Relaxed structures from a DFT study of an O vacancy holding one H in amorphous In-Ga-Zn oxide (In:Ga:Zn = 5:1:6)

They can include metastable forms and reference structures, such as a clean host or a free molecule. Learned potentials proposed many of the starting structures, and made any amorphous part.

A periodic cell (Ga6HIn30O89Zn36, charge +1), relaxed in r2SCAN:
162
Lattice="12.7547 0 0 0 12.7547 0 0 0 12.7547" pbc="T T T"
Zn 12.442 8.413 0.029
In 7.606 11.424 0.015
In 1.299 11.587 0.03
O 7.296 0.744 0.154
In 8.779 2.346 0.231
O 2.103 1.058 0.268
Zn 4.747 10.097 0.325
Zn 10.289 6.075 0.436
O 0.946 4.28 0.519
Zn 9.805 9.485 0.631
O 6.847 3.253 0.727
In 11.782 3.417 0.753
O 3.231 11.368 1.063
H 4.865 0.963 1.34
In 6.404 5.174 1.44
Zn 3.062 4.605 1.484
O 6.901 7.325 1.467
O 9.155 11.164 1.51
O 9.942 7.718 1.608
O 3.583 8.587 1.648
O 6.237 10.091 1.644
O 12.718 12.097 1.612
O 0.358 7.723 1.708
Zn 0.548 5.755 1.768
In 10.607 0.271 1.92
In 6.728 1.092 2.089
In 1.227 1.312 2.151
O 12.049 1.985 2.17
O 11.486 5.146 2.154
O 8.889 1.715 2.308
O 4.745 4.846 2.68
O 8.095 5.033 2.717
In 5.383 8.459 2.683
O 2.445 2.915 2.763
O 2.154 5.764 2.847
Zn 7.793 10.482 2.842
Ga 2.966 11.086 2.843
In 8.4 7.08 3.045
In 11.516 7.818 3.097
In 2.037 7.907 3.098
O 1.633 9.965 3.423
O 6.384 2.51 3.542
O 7.178 12.265 3.46
O 1.88 12.594 3.548
In 4.382 2.845 3.6
O 11.197 9.759 3.628
In 12.66 11.255 3.552
In 8.345 3.223 3.745
O 4.38 10.694 3.936
O 10.745 12.546 3.898
Ga 11.228 4.87 4.001
O 6.28 7.021 4.034
Zn 1.709 4.192 4.102
O 8.172 8.982 4.127
O 10.238 6.534 4.251
O 3.724 7.869 4.394
Zn 8.753 0.094 4.501
O 0.369 7.606 4.546
O 4.267 0.994 4.604
O 10.163 3.574 4.611
In 4.511 5.911 4.629
Zn 5.549 12.161 4.554
O 0.088 4.712 4.88
Zn 9.742 9.882 4.965
O 3.511 4.13 5.094
Ga 2.605 0.423 5.166
O 8.335 1.757 5.462
Zn 12.711 9.212 5.603
In 3.522 9.652 5.633
O 12.703 11.232 5.707
Zn 11.08 12.264 5.839
In 6.697 7.889 5.869
O 9.218 11.516 5.929
O 1.783 1.838 5.973
Zn 0.461 6.285 6.02
Zn 10.057 2.405 6.197
Zn 10.089 7.073 6.156
O 10.842 8.887 6.286
O 5.553 9.521 6.264
O 2.977 11.751 6.328
O 6.202 12.482 6.346
Zn 3.306 2.872 6.599
O 1.698 9.248 6.597
O 5.115 6.444 6.679
In 6.685 1.76 6.845
O 6.53 3.825 6.845
O 8.237 6.875 6.825
O 11.248 1.088 6.882
O 11.54 6.208 7.053
Zn 8.155 4.83 7.227
Zn 7.841 11.757 7.244
Zn 0.317 1.81 7.257
Zn 1.245 11.236 7.294
Zn 4.483 12.469 7.347
O 9.705 3.793 7.496
O 1.736 6.505 7.566
O 4.591 1.631 7.71
Zn 3.58 7.117 7.738
Ga 11.234 4.669 7.92
O 0.024 3.602 8.143
O 3.436 3.931 8.169
Zn 10.913 9.023 8.155
Zn 5.7 9.818 8.172
O 0.59 0.101 8.284
In 5.46 4.913 8.315
Zn 1.136 8.326 8.26
O 7.506 0.701 8.519
Zn 11.36 12.635 8.536
Zn 1.743 4.788 8.559
O 4.014 8.842 8.583
O 7.422 10.508 8.642
Zn 8.016 7.205 8.908
O 4.732 11.441 8.956
O 7.574 5.313 9.098
O 1.37 10.258 9.11
O 10.801 10.819 9.109
Ga 4.027 2.373 9.348
O 9.609 8.185 9.362
O 12.322 8.247 9.375
O 4.276 6.273 9.484
O 10.698 1.199 9.796
O 10.906 5.015 9.775
Zn 1.54 0.195 9.933
Zn 8.812 1.088 9.895
In 3.251 10.301 10.005
In 6.333 12.28 10
O 2.406 1.921 10.053
Zn 12.354 3.648 10.119
O 5.121 3.736 10.108
Zn 4.973 7.95 10.143
O 6.834 8.136 10.119
In 8.903 10.051 10.127
Zn 10.972 7.075 10.376
In 12.431 10.157 10.435
O 1.385 4.559 10.464
In 8.971 4.622 10.596
O 5.071 1.187 10.751
O 8.31 12.019 10.8
O 8.138 2.715 10.91
O 2.724 11.952 11.153
O 12.732 12.228 11.19
Ga 11.539 0.864 11.372
In 4.099 5.354 11.352
O 4.104 9.055 11.503
O 12.511 2.449 11.622
In 6.082 2.777 11.662
O 9.044 6.417 11.668
Zn 0.88 5.833 11.795
In 1.918 2.874 11.861
O 5.61 11.492 11.943
O 11.106 9.539 11.959
O 11.928 6.627 12.063
In 7.316 7.525 12.098
O 8.239 9.472 12.112
O 1.19 9.555 12.118
O 5.97 5.804 12.19
O 2.616 6.427 12.387
In 4.095 0.216 12.461
O 3.764 3.677 12.612
O 10.352 0.935 12.737
O 10.01 4.054 12.654
Zn 2.675 8.309 12.652

A periodic cell (Ga6HIn30O89Zn36, charge +1), relaxed in HSE06:
162
Lattice="12.7547 0 0 0 12.7547 0 0 0 12.7547" pbc="T T T"
Zn 12.458 8.414 0.032
In 1.311 11.584 0.033
O 7.315 0.781 0.133
In 8.804 2.369 0.23
O 2.116 1.062 0.269
Zn 4.769 10.133 0.323
Zn 10.305 6.089 0.423
O 0.945 4.299 0.514
Zn 9.798 9.486 0.618
O 6.883 3.305 0.657
In 11.803 3.433 0.76
O 3.235 11.369 1.07
H 4.883 0.962 1.306
In 6.401 5.175 1.438
Zn 3.052 4.585 1.506
O 6.931 7.314 1.468
O 9.124 11.162 1.491
O 9.952 7.72 1.613
O 12.734 12.101 1.614
O 0.347 7.722 1.726
O 3.563 8.544 1.684
O 6.201 10.049 1.667
Zn 0.549 5.763 1.776
In 10.63 0.309 1.92
In 6.747 1.083 2.066
In 1.249 1.304 2.145
O 12.08 1.984 2.145
O 11.494 5.137 2.16
O 8.891 1.73 2.292
In 5.383 8.397 2.633
O 4.746 4.853 2.681
O 8.06 5.044 2.75
O 2.452 2.905 2.773
Zn 7.763 10.472 2.817
Ga 2.957 11.085 2.847
O 2.15 5.761 2.861
In 8.41 7.082 3.038
In 11.511 7.823 3.104
In 2.02 7.906 3.12
O 1.614 9.969 3.396
O 7.158 12.272 3.438
O 6.38 2.527 3.463
In 12.656 11.25 3.536
O 1.889 12.604 3.546
In 4.388 2.857 3.601
O 11.208 9.755 3.641
In 8.337 3.224 3.728
O 10.726 12.542 3.868
Ga 11.226 4.868 4.001
O 6.236 7.03 4.03
O 4.343 10.725 3.971
Zn 1.71 4.184 4.113
O 8.175 8.969 4.101
O 10.241 6.532 4.245
O 3.669 7.855 4.442
Zn 8.73 0.093 4.493
O 4.27 1.025 4.617
O 10.159 3.559 4.572
In 4.476 5.919 4.624
O 0.355 7.612 4.553
Zn 5.537 12.184 4.551
O 0.083 4.715 4.88
Zn 9.729 9.871 4.963
O 3.524 4.127 5.092
Ga 2.612 0.429 5.163
O 8.307 1.767 5.445
Zn 12.697 9.229 5.595
In 3.515 9.655 5.635
O 12.699 11.248 5.681
Zn 11.073 12.277 5.806
In 6.657 7.848 5.872
O 9.209 11.518 5.91
O 1.794 1.839 5.977
Zn 0.447 6.289 6.029
Zn 10.045 2.407 6.174
Zn 10.081 7.076 6.152
O 10.83 8.89 6.296
O 5.528 9.473 6.291
O 2.98 11.766 6.332
O 6.201 12.484 6.348
Zn 3.329 2.864 6.603
O 1.691 9.277 6.598
O 5.112 6.408 6.678
O 8.216 6.879 6.82
O 11.236 1.084 6.872
In 6.692 1.746 6.868
O 6.529 3.798 6.892
O 11.527 6.209 7.059
Zn 0.309 1.805 7.239
Zn 8.145 4.828 7.242
Zn 7.833 11.736 7.234
Zn 1.246 11.246 7.285
Zn 4.486 12.466 7.358
O 9.711 3.805 7.461
O 1.739 6.51 7.58
O 4.601 1.624 7.729
Zn 3.597 7.089 7.758
Ga 11.231 4.666 7.915
O 0.011 3.598 8.136
O 3.442 3.917 8.184
Zn 10.91 9.034 8.164
Zn 5.687 9.797 8.19
O 0.594 0.105 8.284
In 5.464 4.891 8.338
Zn 1.161 8.342 8.267
O 7.508 0.69 8.523
Zn 11.374 12.643 8.545
Zn 1.743 4.78 8.563
O 3.994 8.82 8.624
O 7.42 10.498 8.644
Zn 8.01 7.206 8.915
O 4.735 11.426 8.966
O 7.581 5.31 9.111
O 1.375 10.273 9.131
O 10.801 10.82 9.126
Ga 4.032 2.371 9.36
O 9.607 8.184 9.373
O 12.331 8.269 9.368
O 4.298 6.243 9.5
O 10.714 1.19 9.813
O 10.895 5.009 9.767
Zn 1.539 0.195 9.943
Zn 8.826 1.085 9.888
In 3.248 10.299 10.017
In 6.337 12.264 9.989
O 2.429 1.908 10.083
Zn 12.341 3.629 10.112
O 5.136 3.718 10.133
O 6.817 8.123 10.126
In 8.9 10.048 10.116
Zn 4.953 7.933 10.178
Zn 11.004 7.076 10.349
In 12.433 10.161 10.444
O 1.356 4.532 10.456
In 8.977 4.633 10.599
O 5.088 1.169 10.746
O 8.31 12.016 10.777
O 8.182 2.721 10.898
O 2.735 11.948 11.163
O 12.742 12.228 11.203
Ga 11.548 0.86 11.39
In 4.111 5.34 11.373
O 4.116 9.088 11.52
O 12.511 2.445 11.636
In 6.143 2.723 11.627
O 9.015 6.394 11.692
Zn 0.888 5.832 11.774
In 1.911 2.879 11.863
O 11.934 6.637 12.048
O 11.127 9.554 11.975
O 5.648 11.522 11.957
In 7.32 7.532 12.096
O 8.234 9.482 12.092
O 1.196 9.566 12.128
O 5.924 5.879 12.229
O 2.614 6.46 12.312
In 4.096 0.219 12.449
O 3.725 3.694 12.618
O 10.345 0.921 12.74
O 10.04 4.05 12.657
Zn 2.696 8.322 12.665
In 7.649 11.46 12.735

A periodic cell (Ga6HIn30O89Zn36, charge +1), relaxed in r2SCAN:
162
Lattice="12.7547 0 0 0 12.7547 0 0 0 12.7547" pbc="T T T"
O 7.317 0.835 0.003
O 3.629 3.77 0.058
Zn 12.451 8.419 0.082
In 1.353 11.59 0.063
O 2.093 1.052 0.339
In 8.797 2.392 0.259
Zn 4.822 10.114 0.299
H 4.297 3.153 0.399
Zn 10.271 6.112 0.432
O 6.816 3.357 0.468
O 0.874 4.307 0.533
Zn 9.803 9.472 0.645
In 11.74 3.433 0.79
O 3.268 11.305 1.096
In 6.434 5.183 1.382
Zn 3.152 5.303 1.446
O 6.948 7.317 1.477
O 9.128 11.163 1.504
O 9.944 7.719 1.622
O 12.718 12.096 1.626
O 3.526 8.361 1.716
O 6.168 10.006 1.691
O 0.342 7.681 1.751
In 10.572 0.262 1.907
In 6.476 1.035 1.924
Zn 0.504 5.7 1.887
In 1.153 1.286 2.198
O 11.973 1.975 2.176
O 11.438 5.134 2.201
O 8.804 1.66 2.262
O 4.717 4.966 2.609
O 8.105 4.999 2.668
In 5.357 8.36 2.674
Zn 7.715 10.475 2.821
O 2.324 2.841 2.889
Ga 2.954 11.103 2.884
O 2.081 5.785 2.996
In 8.397 7.051 3.055
In 11.494 7.814 3.13
In 1.99 7.924 3.203
O 6.302 2.59 3.296
O 1.604 9.976 3.415
O 7.118 12.287 3.378
In 4.301 2.887 3.509
O 11.161 9.766 3.607
In 12.634 11.252 3.568
O 1.868 12.585 3.587
In 8.281 3.166 3.686
O 10.722 12.552 3.886
Ga 11.171 4.853 4.041
O 4.354 10.724 3.986
O 6.281 6.971 4.054
O 8.139 8.969 4.128
Zn 1.647 4.125 4.165
O 10.206 6.53 4.282
Zn 8.698 0.09 4.417
O 3.717 7.876 4.469
Zn 5.525 12.222 4.519
O 4.274 1.065 4.633
O 10.093 3.543 4.586
O 0.321 7.628 4.609
In 4.501 5.915 4.672
O 0.031 4.711 4.93
Zn 9.712 9.881 4.945
O 3.53 4.131 5.087
Ga 2.613 0.466 5.175
O 8.272 1.747 5.411
Zn 12.689 9.238 5.653
In 3.547 9.677 5.678
O 12.666 11.241 5.73
Zn 11.032 12.278 5.826
In 6.717 7.888 5.858
O 9.178 11.527 5.871
O 1.782 1.875 5.988
Zn 0.446 6.285 6.058
Zn 10.014 2.385 6.171
Zn 10.077 7.078 6.184
O 10.807 8.9 6.291
O 5.566 9.492 6.32
O 2.966 11.778 6.334
O 6.184 12.46 6.329
Zn 3.359 2.865 6.585
O 1.7 9.279 6.616
O 5.136 6.42 6.709
In 6.665 1.729 6.839
O 8.231 6.859 6.848
O 11.246 1.097 6.875
O 6.541 3.795 6.883
O 11.53 6.232 7.099
Zn 8.162 4.813 7.246
Zn 7.815 11.713 7.192
Zn 0.317 1.82 7.263
Zn 1.255 11.258 7.301
Zn 4.483 12.441 7.358
O 9.729 3.787 7.486
O 1.744 6.498 7.585
O 4.582 1.609 7.705
Zn 3.595 7.103 7.727
Ga 11.25 4.664 7.926
O 0.054 3.62 8.173
O 3.456 3.895 8.197
Zn 10.961 8.999 8.157
Zn 5.717 9.724 8.232
O 0.641 0.126 8.3
In 5.464 4.881 8.331
Zn 1.198 8.352 8.283
O 7.543 0.677 8.481
Zn 11.428 12.601 8.516
Zn 1.778 4.785 8.589
O 3.977 8.805 8.632
O 7.444 10.495 8.637
Zn 8.015 7.196 8.914
O 4.748 11.373 8.934
O 7.569 5.296 9.123
O 1.396 10.293 9.147
O 10.855 10.795 9.107
Ga 4.021 2.323 9.364
O 9.638 8.153 9.361
O 12.371 8.253 9.383
O 4.267 6.245 9.475
Zn 8.918 1.041 9.786
O 10.796 1.174 9.767
O 10.947 5.024 9.786
In 6.393 12.188 9.929
Zn 1.578 0.183 9.973
In 3.272 10.311 10.048
O 2.415 1.928 10.145
Zn 12.392 3.649 10.13
O 6.813 8.156 10.083
In 8.96 10.031 10.105
O 5.104 3.698 10.2
Zn 4.951 7.911 10.187
Zn 11.037 7.071 10.351
O 1.478 4.563 10.53
In 12.465 10.153 10.47
O 5.103 1.086 10.584
In 9.012 4.651 10.602
O 8.402 12.012 10.734
O 8.339 2.682 10.808
O 2.799 11.971 11.213
O 0.021 12.227 11.221
In 4.112 5.303 11.305
Ga 11.549 0.842 11.383
In 6.34 2.514 11.413
O 4.107 9.039 11.549
O 12.47 2.461 11.644
O 8.996 6.428 11.688
In 1.831 2.829 11.949
Zn 0.869 5.804 11.865
O 5.724 11.464 11.917
O 11.129 9.552 11.99
O 11.932 6.647 12.066
In 7.294 7.582 12.097
O 8.261 9.492 12.093
O 5.818 6.007 12.232
O 1.215 9.536 12.153
O 2.675 6.342 12.507
In 4.208 0.23 12.556
O 10.324 0.909 12.715
O 10 4.098 12.662
Zn 2.69 8.299 12.708
In 7.723 11.504 12.695

A periodic cell (Ga6HIn30O89Zn36, charge +1), relaxed in HSE06:
162
Lattice="12.7547 0 0 0 12.7547 0 0 0 12.7547" pbc="T T T"
O 7.322 0.886 0.056
Zn 12.46 8.404 0.099
In 1.363 11.574 0.066
O 2.126 1.044 0.334
In 8.792 2.403 0.297
O 6.893 3.478 0.338
Zn 4.906 10.16 0.263
H 4.291 3.164 0.354
Zn 10.279 6.119 0.409
O 0.842 4.307 0.5
Zn 9.789 9.463 0.639
In 11.742 3.446 0.794
O 3.268 11.248 1.096
In 6.455 5.187 1.381
Zn 3.318 5.817 1.479
O 6.986 7.31 1.487
O 9.081 11.124 1.512
O 9.95 7.707 1.627
O 0.003 12.102 1.631
O 3.516 7.956 1.717
O 0.345 7.645 1.77
O 6.052 9.935 1.773
In 10.632 0.343 1.918
In 6.233 0.949 1.857
Zn 0.561 5.651 1.89
O 12.041 1.985 2.148
In 1.199 1.273 2.188
O 11.471 5.125 2.222
O 8.948 1.711 2.275
O 4.737 5.039 2.602
O 8.079 5.002 2.704
In 5.34 8.251 2.658
Zn 7.647 10.462 2.787
O 2.331 2.793 2.948
Ga 2.953 11.13 2.892
O 2.093 5.786 3.037
O 6.282 2.602 3.11
In 8.411 7.043 3.062
In 11.498 7.776 3.123
In 1.947 7.909 3.277
O 1.607 9.963 3.332
O 7.062 12.312 3.313
In 4.308 2.95 3.475
In 12.634 11.226 3.542
In 8.259 3.141 3.646
O 11.2 9.719 3.636
O 1.886 12.587 3.595
O 10.726 12.506 3.841
Ga 11.168 4.832 4.046
O 4.315 10.778 4.031
O 6.27 6.96 4.081
O 8.128 8.955 4.124
Zn 1.656 4.125 4.162
O 10.208 6.522 4.281
Zn 8.663 0.095 4.351
O 3.713 7.899 4.484
Zn 5.518 12.259 4.528
O 4.297 1.127 4.631
O 10.057 3.551 4.577
O 0.299 7.622 4.643
In 4.493 5.938 4.711
O 0.028 4.697 4.934
Zn 9.706 9.871 4.926
O 3.568 4.143 5.083
Ga 2.644 0.493 5.165
O 8.225 1.748 5.371
Zn 12.653 9.25 5.648
In 3.561 9.698 5.692
O 12.659 11.246 5.698
O 9.152 11.538 5.814
Zn 11.019 12.287 5.778
In 6.721 7.891 5.856
O 1.801 1.875 6.004
Zn 9.984 2.38 6.145
Zn 0.418 6.261 6.083
Zn 10.071 7.076 6.183
O 10.78 8.904 6.31
O 2.977 11.809 6.341
O 6.179 12.469 6.336
O 5.556 9.46 6.361
Zn 3.382 2.868 6.582
O 1.704 9.308 6.605
O 5.13 6.414 6.73
O 11.224 1.084 6.856
In 6.666 1.726 6.852
O 6.532 3.78 6.909
O 8.216 6.868 6.855
O 11.501 6.208 7.116
Zn 0.304 1.81 7.239
Zn 7.813 11.704 7.17
Zn 8.15 4.812 7.261
Zn 1.258 11.273 7.279
Zn 4.488 12.443 7.382
O 9.709 3.769 7.473
O 1.74 6.503 7.602
O 4.595 1.609 7.731
Zn 3.6 7.083 7.769
Ga 11.224 4.637 7.933
O 0.025 3.601 8.166
O 3.451 3.89 8.204
Zn 10.939 9.012 8.174
O 0.64 0.122 8.297
In 5.462 4.871 8.341
Zn 1.213 8.373 8.279
Zn 5.721 9.701 8.272
O 7.546 0.679 8.476
Zn 11.438 12.603 8.519
Zn 1.76 4.771 8.594
O 7.453 10.502 8.637
O 3.967 8.788 8.685
Zn 8.009 7.191 8.935
O 4.762 11.365 8.957
O 7.57 5.292 9.138
O 10.847 10.796 9.131
O 1.396 10.298 9.164
Ga 4.021 2.331 9.374
O 9.631 8.153 9.388
O 12.372 8.273 9.37
O 4.282 6.217 9.503
Zn 8.938 1.068 9.761
O 10.817 1.163 9.777
O 10.918 5.002 9.788
In 6.407 12.194 9.923
Zn 1.565 0.191 9.984
In 3.269 10.31 10.046
Zn 12.368 3.605 10.13
O 6.79 8.154 10.091
In 8.948 10.034 10.1
O 2.441 1.913 10.181
O 5.133 3.684 10.184
Zn 4.93 7.886 10.24
Zn 11.072 7.052 10.308
O 1.416 4.526 10.511
In 12.459 10.148 10.481
O 5.121 1.082 10.611
In 8.998 4.643 10.625
O 8.415 12.034 10.704
O 8.365 2.673 10.801
O 2.806 11.957 11.218
O 0.029 12.214 11.233
In 4.135 5.269 11.323
Ga 11.546 0.822 11.401
In 6.376 2.508 11.386
O 4.123 9.085 11.573
O 12.47 2.429 11.662
O 8.941 6.393 11.72
Zn 0.86 5.788 11.844
O 5.806 11.507 11.935
In 1.826 2.841 11.964
O 11.925 6.657 12.043
O 11.159 9.574 12.029
In 7.294 7.597 12.102
O 8.25 9.515 12.075
O 1.218 9.534 12.169
O 5.733 6.114 12.297
O 2.658 6.371 12.409
In 4.191 0.222 12.524
O 10.297 0.858 12.711
O 10.012 4.085 12.671
Zn 2.702 8.326 12.695
In 7.83 11.597 12.663
O 3.625 3.759 12.75

A periodic cell (Ga6HIn30O89Zn36, charge +1), relaxed in r2SCAN:
162
Lattice="12.7547 0 0 0 12.7547 0 0 0 12.7547" pbc="T T T"
O 10.389 1.006 0.012
Zn 12.438 8.43 0.035
In 7.579 11.188 0.084
In 1.325 11.634 0.05
O 7.465 0.582 0.277
O 2.122 1.076 0.33
In 8.772 2.382 0.33
Zn 10.303 6.046 0.437
Zn 4.687 10.078 0.369
O 0.94 4.295 0.501
Zn 9.822 9.425 0.65
O 6.795 3.102 0.783
In 11.791 3.394 0.76
O 3.219 11.365 1.107
O 6.863 7.197 1.391
Zn 3.059 4.648 1.474
In 6.419 5.06 1.466
O 9.137 11.059 1.549
O 9.932 7.667 1.618
O 3.577 8.576 1.615
O 12.72 12.12 1.632
O 0.344 7.74 1.713
O 6.247 9.991 1.669
Zn 0.535 5.768 1.758
In 10.604 0.298 1.942
In 6.278 1.014 2.038
In 1.217 1.329 2.198
O 12.051 2.014 2.225
O 11.492 5.133 2.165
O 8.93 1.674 2.327
In 5.377 8.335 2.618
O 4.733 4.871 2.665
O 8.136 4.969 2.684
O 2.431 2.953 2.752
O 2.142 5.796 2.833
Zn 7.751 10.476 2.919
Ga 2.95 11.128 2.889
In 8.4 7.018 3.033
In 11.51 7.8 3.113
In 2.032 7.931 3.094
O 1.628 9.979 3.443
O 7.136 12.271 3.443
O 6.371 2.49 3.55
In 4.369 2.859 3.58
O 11.195 9.741 3.64
In 12.638 11.259 3.564
O 1.867 12.615 3.586
In 8.333 3.134 3.731
O 10.746 12.522 3.907
Ga 11.206 4.844 4.004
O 6.313 6.973 4.012
O 4.35 10.788 3.994
Zn 1.687 4.227 4.08
O 8.168 8.931 4.165
O 10.229 6.52 4.258
O 3.763 7.895 4.351
Zn 8.712 0.091 4.456
O 0.375 7.618 4.549
In 4.52 5.926 4.634
Zn 5.543 12.237 4.586
O 4.236 1.079 4.729
O 10.118 3.585 4.651
O 0.071 4.718 4.883
Zn 9.744 9.881 4.972
O 3.494 4.17 5.05
Ga 2.578 0.425 5.21
O 8.33 1.724 5.493
Zn 12.717 9.225 5.608
In 3.532 9.678 5.633
O 12.686 11.242 5.731
In 6.748 7.938 5.811
O 9.188 11.512 5.916
Zn 11.045 12.264 5.85
O 1.733 1.85 5.968
Zn 0.442 6.299 6.013
Zn 10.036 2.398 6.222
Zn 10.084 7.073 6.159
O 10.846 8.883 6.293
O 5.563 9.525 6.259
O 2.962 11.769 6.379
O 6.193 12.492 6.39
Zn 3.311 2.861 6.481
O 1.71 9.269 6.598
O 5.112 6.485 6.663
O 6.525 3.832 6.832
O 8.229 6.867 6.819
O 11.236 1.084 6.903
In 6.689 1.764 6.879
O 11.533 6.205 7.059
Zn 8.162 4.821 7.212
Zn 0.298 1.813 7.264
Zn 1.23 11.259 7.314
Zn 7.846 11.763 7.27
Zn 4.473 12.493 7.377
O 9.702 3.779 7.547
O 1.724 6.562 7.549
O 4.566 1.662 7.7
Zn 3.573 7.178 7.707
Ga 11.236 4.666 7.925
O 3.358 3.999 8.026
O 0.035 3.613 8.147
Zn 10.925 9.029 8.159
Zn 5.702 9.861 8.156
O 0.593 0.13 8.324
In 5.468 4.975 8.261
Zn 1.142 8.373 8.27
Zn 1.693 4.856 8.511
O 7.514 0.695 8.557
O 4.01 8.897 8.575
Zn 11.355 12.649 8.557
O 7.435 10.488 8.66
Zn 8.027 7.185 8.889
O 4.75 11.486 8.993
O 7.586 5.284 9.098
O 1.387 10.299 9.137
O 10.81 10.824 9.119
Ga 3.862 2.544 9.171
O 9.61 8.179 9.349
O 4.258 6.306 9.447
O 12.334 8.269 9.387
O 10.674 1.194 9.825
O 10.963 5.014 9.784
Zn 1.573 0.181 9.96
Zn 8.788 1.08 9.967
O 5.014 3.746 9.981
In 3.268 10.357 10.041
O 2.484 1.891 10.108
Zn 12.415 3.654 10.119
Zn 4.952 7.994 10.115
O 6.813 8.038 10.127
In 8.927 10.043 10.144
In 6.343 12.284 10.062
O 1.479 4.572 10.448
Zn 10.964 7.096 10.392
In 12.438 10.179 10.453
In 9.036 4.575 10.562
O 8.305 11.967 10.877
O 8.136 2.729 10.987
O 5.45 1.189 11.155
O 2.793 12.01 11.217
O 12.748 12.245 11.208
In 3.997 5.398 11.294
Ga 11.547 0.877 11.384
O 4.076 9.046 11.498
O 12.552 2.451 11.609
In 6.055 3.145 11.621
O 9.09 6.375 11.627
Zn 0.86 5.814 11.779
In 1.949 2.857 11.899
O 11.09 9.53 11.946
O 5.64 11.409 12.004
O 6.019 5.495 12.103
O 11.935 6.64 12.068
In 7.328 7.392 12.054
O 8.271 9.332 12.096
O 1.172 9.598 12.131
H 6.803 0.75 12.323
O 2.585 6.455 12.394
In 4.182 0.265 12.642
O 3.765 3.736 12.591
Zn 2.625 8.337 12.635
O 10.029 4.056 12.668

A periodic cell (Ga6HIn30O89Zn36, charge +1), relaxed in HSE06:
162
Lattice="12.7547 0 0 0 12.7547 0 0 0 12.7547" pbc="T T T"
O 10.419 1.009 0.049
Zn 12.436 8.427 0.036
In 1.336 11.639 0.05
In 7.59 11.182 0.068
O 7.486 0.585 0.315
O 2.153 1.097 0.312
In 8.786 2.381 0.34
Zn 10.309 6.043 0.427
Zn 4.683 10.107 0.371
O 0.962 4.323 0.485
Zn 9.783 9.383 0.622
O 6.824 3.124 0.747
In 11.826 3.439 0.742
O 3.207 11.366 1.115
O 6.872 7.173 1.376
Zn 3.064 4.61 1.501
In 6.421 5.044 1.466
O 9.924 7.64 1.625
O 3.533 8.527 1.635
O 9.03 10.927 1.55
O 0.016 12.179 1.65
O 0.325 7.742 1.725
O 6.167 9.939 1.687
Zn 0.543 5.782 1.756
In 10.755 0.51 2.011
In 6.186 0.962 2.006
In 1.31 1.331 2.19
O 12.182 2.109 2.229
O 11.505 5.134 2.166
O 9.043 1.758 2.331
In 5.344 8.259 2.563
O 4.745 4.879 2.675
O 8.092 4.978 2.729
O 2.484 2.955 2.764
O 2.145 5.796 2.834
Zn 7.676 10.438 2.905
Ga 2.937 11.129 2.896
In 8.392 7.016 3.028
In 11.497 7.795 3.114
In 2.007 7.933 3.111
O 1.598 9.988 3.405
O 7.099 12.271 3.418
O 6.378 2.467 3.457
In 12.624 11.25 3.542
In 4.405 2.887 3.615
O 1.899 12.632 3.592
In 8.322 3.135 3.725
O 11.205 9.727 3.656
O 10.752 12.515 3.876
Ga 11.209 4.838 4
O 6.268 6.983 4
O 4.307 10.82 4.035
Zn 1.7 4.231 4.083
O 10.228 6.514 4.249
O 8.15 8.898 4.18
Zn 8.681 0.085 4.424
O 3.715 7.892 4.38
O 0.36 7.621 4.549
O 10.114 3.58 4.631
In 4.494 5.947 4.645
Zn 5.534 12.251 4.6
O 4.251 1.117 4.76
O 0.074 4.721 4.874
Zn 9.731 9.867 4.967
O 3.511 4.181 5.061
Ga 2.599 0.43 5.217
O 8.305 1.726 5.474
Zn 12.7 9.239 5.593
In 3.529 9.68 5.644
O 12.683 11.255 5.702
In 6.739 7.931 5.788
Zn 11.04 12.274 5.823
O 9.179 11.519 5.878
O 1.748 1.848 5.976
Zn 0.426 6.301 6.016
Zn 10.021 2.396 6.204
Zn 10.076 7.074 6.151
O 10.834 8.885 6.303
O 5.543 9.487 6.278
O 2.969 11.785 6.396
O 6.198 12.493 6.4
Zn 3.329 2.853 6.489
O 1.701 9.293 6.595
O 5.115 6.463 6.664
O 8.209 6.869 6.807
O 11.222 1.076 6.9
In 6.702 1.749 6.906
O 6.522 3.806 6.862
O 11.518 6.198 7.058
Zn 0.29 1.806 7.244
Zn 8.153 4.82 7.215
Zn 1.228 11.267 7.305
Zn 7.847 11.741 7.259
Zn 4.483 12.493 7.397
O 9.7 3.781 7.521
O 1.726 6.569 7.555
O 4.582 1.657 7.725
Zn 3.586 7.158 7.72
Ga 11.226 4.66 7.918
O 3.365 3.989 8.036
O 0.019 3.609 8.132
Zn 10.917 9.035 8.17
Zn 5.705 9.843 8.17
O 0.592 0.133 8.326
In 5.472 4.965 8.269
Zn 1.158 8.388 8.274
Zn 1.692 4.849 8.504
O 7.518 0.681 8.566
O 3.992 8.891 8.596
O 7.462 10.448 8.631
Zn 11.366 12.659 8.573
Zn 8.017 7.186 8.882
O 4.774 11.473 9.01
O 7.593 5.276 9.1
O 10.807 10.827 9.137
Ga 3.871 2.546 9.181
O 1.388 10.313 9.156
O 9.603 8.174 9.355
O 12.338 8.288 9.384
O 4.269 6.283 9.454
O 10.946 4.998 9.776
O 10.68 1.18 9.857
Zn 1.57 0.186 9.969
Zn 8.794 1.074 9.975
O 5.027 3.742 9.989
In 3.267 10.367 10.04
O 2.501 1.887 10.119
Zn 12.401 3.636 10.104
Zn 4.916 7.989 10.134
O 6.776 7.994 10.123
In 8.923 10.043 10.129
In 6.338 12.3 10.076
O 1.442 4.546 10.43
Zn 10.973 7.103 10.382
In 12.434 10.179 10.463
In 9.036 4.576 10.561
O 8.287 11.962 10.87
O 8.159 2.732 10.99
O 5.458 1.194 11.155
O 2.803 12.01 11.223
O 0 12.245 11.223
In 4.026 5.397 11.307
Ga 11.559 0.877 11.41
O 4.074 9.085 11.505
O 12.561 2.452 11.618
In 6.085 3.136 11.603
O 9.072 6.35 11.636
Zn 0.874 5.823 11.745
In 1.951 2.876 11.882
O 11.088 9.52 11.947
In 7.325 7.376 12.036
O 8.241 9.319 12.043
O 5.66 11.434 12.019
O 6.016 5.498 12.112
O 11.939 6.638 12.056
O 1.156 9.616 12.145
O 2.589 6.499 12.291
H 6.837 0.75 12.357
In 4.185 0.274 12.635
O 3.75 3.752 12.586
Zn 2.625 8.359 12.633
O 10.049 4.043 12.676
